Relaxed structures from a DFT study of these cases:
- Br in place of one N atom in the top plane of the TiN(100) surface
- Br in place of one N atom 2.1 Å below the TiN(100) surface
- Br in place of one N atom 4.3 Å below the TiN(100) surface

They can include metastable forms, forms that only their symmetry keeps from distorting, and reference structures, such as a clean host or a free molecule. Many lattices were held, and may come from another functional. Learned potentials proposed many of the starting structures, and made any amorphous part.

A slab (1 Br, 47 N and 48 Ti atoms), relaxed in rev-vdW-DF2 with the first 32 atoms held:
96
Lattice="8.4645 0 0 0 8.4645 0 0 0 24.1" pbc="T T F"
N 0 0 5.5
Ti 2.116 0 5.5
N 4.232 0 5.5
Ti 6.348 0 5.5
Ti 0 2.116 5.5
N 2.116 2.116 5.5
Ti 4.232 2.116 5.5
N 6.348 2.116 5.5
N 0 4.232 5.5
Ti 2.116 4.232 5.5
N 4.232 4.232 5.5
Ti 6.348 4.232 5.5
Ti 0 6.348 5.5
N 2.116 6.348 5.5
Ti 4.232 6.348 5.5
N 6.348 6.348 5.5
Ti 0 0 7.616
N 2.116 0 7.616
Ti 4.232 0 7.616
N 6.348 0 7.616
N 0 2.116 7.616
Ti 2.116 2.116 7.616
N 4.232 2.116 7.616
Ti 6.348 2.116 7.616
Ti 0 4.232 7.616
N 2.116 4.232 7.616
Ti 4.232 4.232 7.616
N 6.348 4.232 7.616
N 0 6.348 7.616
Ti 2.116 6.348 7.616
N 4.232 6.348 7.616
Ti 6.348 6.348 7.616
N 0 0.001 9.736
Ti 2.117 0.001 9.717
N 4.232 0.001 9.737
Ti 6.348 0.001 9.717
Ti 0 2.116 9.722
N 2.117 2.116 9.737
Ti 4.232 2.116 9.72
N 6.348 2.116 9.737
N 0 4.232 9.736
Ti 2.117 4.231 9.717
N 4.232 4.232 9.737
Ti 6.348 4.231 9.717
Ti 0 6.348 9.732
N 2.117 6.348 9.736
Ti 4.232 6.348 9.722
N 6.348 6.348 9.736
N 2.117 0.001 11.815
N 6.348 0.001 11.815
N 0 2.116 11.812
N 4.232 2.116 11.803
N 2.117 4.232 11.815
N 6.348 4.232 11.815
N 0 6.348 11.818
N 4.232 6.348 11.812
Ti 0 0.001 11.865
Ti 4.232 0.014 11.86
Ti 2.13 2.116 11.86
Ti 6.335 2.116 11.86
Ti 0 4.231 11.865
Ti 4.232 4.219 11.86
Ti 2.117 6.349 11.865
Ti 6.347 6.349 11.865
Ti 0 2.116 13.889
Ti 4.232 2.116 13.888
Ti 2.087 4.261 13.927
Ti 6.377 4.261 13.927
Ti 0 6.348 13.857
Ti 4.232 6.348 13.889
Ti 2.087 8.435 13.927
Ti 6.377 8.435 13.927
N 0 0.003 13.982
N 4.232 0.006 13.963
N 2.122 2.116 13.963
N 6.342 2.116 13.963
N 0 4.229 13.982
N 4.232 4.226 13.963
N 2.119 6.348 13.982
N 6.346 6.348 13.982
Ti 4.232 0.038 15.932
Ti 2.154 2.116 15.932
Ti 6.31 2.116 15.932
Ti 4.232 4.194 15.932
Ti 0 0.119 15.978
Ti 0 4.114 15.978
Ti 2.235 6.348 15.979
Ti 6.23 6.348 15.979
N 0 2.116 16.092
N 4.232 2.116 16.116
N 2.107 4.242 16.116
N 6.358 4.242 16.116
N 4.232 6.348 16.092
N 2.107 8.455 16.116
N 6.358 8.455 16.116
Br 0 6.349 17.793

A slab (1 Br, 47 N and 48 Ti atoms), relaxed in rev-vdW-DF2 with the first 32 atoms held:
96
Lattice="8.4645 0 0 0 8.4645 0 0 0 24.1" pbc="T T F"
N 0 0 5.5
Ti 2.116 0 5.5
N 4.232 0 5.5
Ti 6.348 0 5.5
Ti 0 2.116 5.5
N 2.116 2.116 5.5
Ti 4.232 2.116 5.5
N 6.348 2.116 5.5
N 0 4.232 5.5
Ti 2.116 4.232 5.5
N 4.232 4.232 5.5
Ti 6.348 4.232 5.5
Ti 0 6.348 5.5
N 2.116 6.348 5.5
Ti 4.232 6.348 5.5
N 6.348 6.348 5.5
Ti 0 0 7.616
N 2.116 0 7.616
Ti 4.232 0 7.616
N 6.348 0 7.616
N 0 2.116 7.616
Ti 2.116 2.116 7.616
N 4.232 2.116 7.616
Ti 6.348 2.116 7.616
Ti 0 4.232 7.616
N 2.116 4.232 7.616
Ti 4.232 4.232 7.616
N 6.348 4.232 7.616
N 0 6.348 7.616
Ti 2.116 6.348 7.616
N 4.232 6.348 7.616
Ti 6.348 6.348 7.616
N 0 0 9.743
Ti 2.116 0.004 9.726
N 4.232 0 9.743
Ti 6.348 0.012 9.723
N 2.116 2.116 9.739
Ti 4.244 2.116 9.723
N 6.348 2.116 9.745
Ti 8.453 2.116 9.723
N 0 4.232 9.743
Ti 2.116 4.229 9.726
N 4.232 4.232 9.743
Ti 6.348 4.221 9.723
N 2.116 6.349 9.673
Ti 4.236 6.348 9.726
N 6.348 6.349 9.739
Ti 8.461 6.349 9.726
Ti 2.116 6.349 11.643
N 6.348 0.004 11.83
Ti 2.116 2.117 11.842
N 4.236 2.116 11.83
N 8.461 2.116 11.83
N 2.116 4.234 11.845
N 6.349 4.229 11.83
N 0.002 6.349 11.845
N 4.231 6.349 11.845
Ti 6.349 6.349 11.842
N 2.116 8.463 11.845
Ti 6.348 2.116 11.878
Ti 0.005 4.238 11.876
Ti 4.227 4.238 11.876
Ti 0.005 8.46 11.876
Ti 4.227 8.459 11.876
Ti 2.116 0.232 13.936
Ti 2.116 4.002 13.936
Ti 4.464 6.349 13.936
Ti 8.234 6.349 13.935
Ti 6.349 0.004 13.951
N 2.116 2.117 13.981
Ti 4.236 2.116 13.951
N 6.349 2.116 14
Ti 8.461 2.117 13.951
N 0.008 4.241 14.011
N 4.225 4.24 14.011
Ti 6.349 4.228 13.951
N 6.349 6.349 13.981
N 0.008 8.457 14.011
N 4.225 8.457 14.011
Br 2.116 6.349 14.229
Ti 2.117 2.117 16.022
Ti 6.349 2.116 15.987
Ti 0.004 4.237 16.006
Ti 4.229 4.237 16.006
Ti 6.349 6.349 16.023
Ti 0.005 8.461 16.006
Ti 4.228 8.46 16.006
N 6.348 0.009 16.155
N 4.241 2.116 16.155
N 8.456 2.116 16.155
N 2.116 4.238 16.243
N 6.348 4.224 16.156
N 0.006 6.349 16.242
N 4.228 6.349 16.241
N 2.116 8.46 16.241
Ti 2.115 6.346 16.634

A slab (1 Br, 47 N and 48 Ti atoms), relaxed in rev-vdW-DF2 with the first 32 atoms held:
96
Lattice="8.4645 0 0 0 8.4645 0 0 0 24.1" pbc="T T F"
N 0 0 5.5
Ti 2.116 0 5.5
N 4.232 0 5.5
Ti 6.348 0 5.5
Ti 0 2.116 5.5
N 2.116 2.116 5.5
Ti 4.232 2.116 5.5
N 6.348 2.116 5.5
N 0 4.232 5.5
Ti 2.116 4.232 5.5
N 4.232 4.232 5.5
Ti 6.348 4.232 5.5
Ti 0 6.348 5.5
N 2.116 6.348 5.5
Ti 4.232 6.348 5.5
N 6.348 6.348 5.5
Ti 0 0 7.616
N 2.116 0 7.616
Ti 4.232 0 7.616
N 6.348 0 7.616
N 0 2.116 7.616
Ti 2.116 2.116 7.616
N 4.232 2.116 7.616
Ti 6.348 2.116 7.616
Ti 0 4.232 7.616
N 2.116 4.232 7.616
Ti 4.232 4.232 7.616
N 6.348 4.232 7.616
N 0 6.348 7.616
Ti 2.116 6.348 7.616
N 4.232 6.348 7.616
Ti 6.348 6.348 7.616
Ti 4.232 2.116 9.519
Ti 0 2.116 9.717
Ti 0 6.348 9.729
Ti 4.232 6.349 9.717
Ti 2.116 -0.001 9.755
N 4.232 0.004 9.76
Ti 6.349 -0.001 9.755
N 2.12 2.116 9.76
N 6.344 2.116 9.76
N 0 4.234 9.761
Ti 2.116 4.233 9.755
N 4.232 4.228 9.761
Ti 6.349 4.233 9.755
N 2.115 6.348 9.76
N 6.35 6.348 9.76
N 0 8.463 9.76
N 2.121 0.005 11.871
N 6.344 0.005 11.871
N 0 2.116 11.869
Ti 1.863 2.116 11.892
Ti 6.602 2.116 11.892
N 2.121 4.227 11.871
N 6.344 4.227 11.871
Ti 0 4.26 11.914
Ti 4.232 4.485 11.893
N 0 6.348 11.856
Ti 2.089 6.348 11.914
N 4.232 6.348 11.869
Ti 6.376 6.348 11.914
Ti 4.232 8.211 11.891
Ti 0 8.437 11.914
Br 4.232 2.116 11.963
Ti 2.136 0.019 13.992
Ti 6.33 0.019 13.991
Ti 0 2.116 14.028
N 0 4.235 14.04
Ti 2.136 4.213 13.992
Ti 6.33 4.213 13.991
Ti 0 6.348 13.985
N 2.114 6.349 14.04
Ti 4.233 6.349 14.028
N 6.351 6.349 14.04
N 0 8.462 14.04
N 4.233 0.003 14.059
N 2.119 2.116 14.059
N 6.346 2.116 14.06
N 4.233 4.23 14.06
Ti 4.233 2.117 14.373
Ti 0 4.24 16.018
Ti 2.109 6.348 16.018
Ti 6.356 6.349 16.018
Ti 0 8.457 16.018
Ti 4.233 0.016 16.093
Ti 2.132 2.116 16.093
Ti 6.333 2.116 16.093
Ti 4.233 4.217 16.094
N 0 2.116 16.189
N 2.104 4.245 16.203
N 6.361 4.245 16.202
N 0 6.349 16.176
N 4.233 6.349 16.189
N 2.104 8.453 16.202
N 6.361 8.453 16.202
N 4.233 2.116 16.462
